Relaxed surfaces of ZnTi6N4 (P63/mmc)

Miller indices refer to the conventional cell with roughly a = 3.0 Å, c = 32.5 Å. A slab's termination, or an adsorbate's site, needn't be the most stable one. Unless it was free, the lattice is the bulk crystal's, which may come from another functional.

A (0001) slab (16 N, 24 Ti and 4 Zn atoms), relaxed in r2SCAN:
44
Lattice="3.0206 0 0 0 5.2319 0 0 0 46.9655" pbc="T T F"
Zn 3.015 0.42 7.475
Ti 3.015 2.627 9.448
Ti 1.505 0.001 9.524
N 1.505 1.772 10.562
N 3.015 4.358 10.597
Ti 3.015 0.89 11.826
Ti 1.505 3.498 11.815
N 1.505 0.013 13.069
N 3.015 2.626 13.067
Ti 1.505 1.751 14.198
Ti 3.015 4.367 14.196
Ti 3.015 0.884 16.597
Ti 1.505 3.5 16.598
N 1.505 0.012 17.717
N 3.015 2.628 17.717
Ti 1.505 1.756 18.965
Ti 3.015 4.372 18.965
N 3.015 0.884 20.207
N 1.505 3.5 20.208
Ti 1.505 0.012 21.282
Ti 3.015 2.628 21.281
Zn 1.505 1.756 23.471
Zn 3.015 4.372 23.47
Ti 1.505 0.012 25.66
Ti 3.015 2.628 25.659
N 3.015 0.885 26.733
N 1.505 3.5 26.734
Ti 1.505 1.757 27.976
Ti 3.015 4.372 27.976
N 1.505 0.012 29.224
N 3.015 2.628 29.224
Ti 3.015 0.884 30.343
Ti 1.505 3.501 30.344
Ti 1.505 1.751 32.745
Ti 3.015 4.367 32.743
N 1.505 0.011 33.874
N 3.015 2.629 33.872
Ti 3.015 0.883 35.126
Ti 1.505 3.507 35.115
N 1.505 1.742 36.344
N 3.015 4.388 36.379
Ti 3.015 2.618 37.417
Ti 1.505 0.012 37.493
Zn 1.505 3.039 39.466
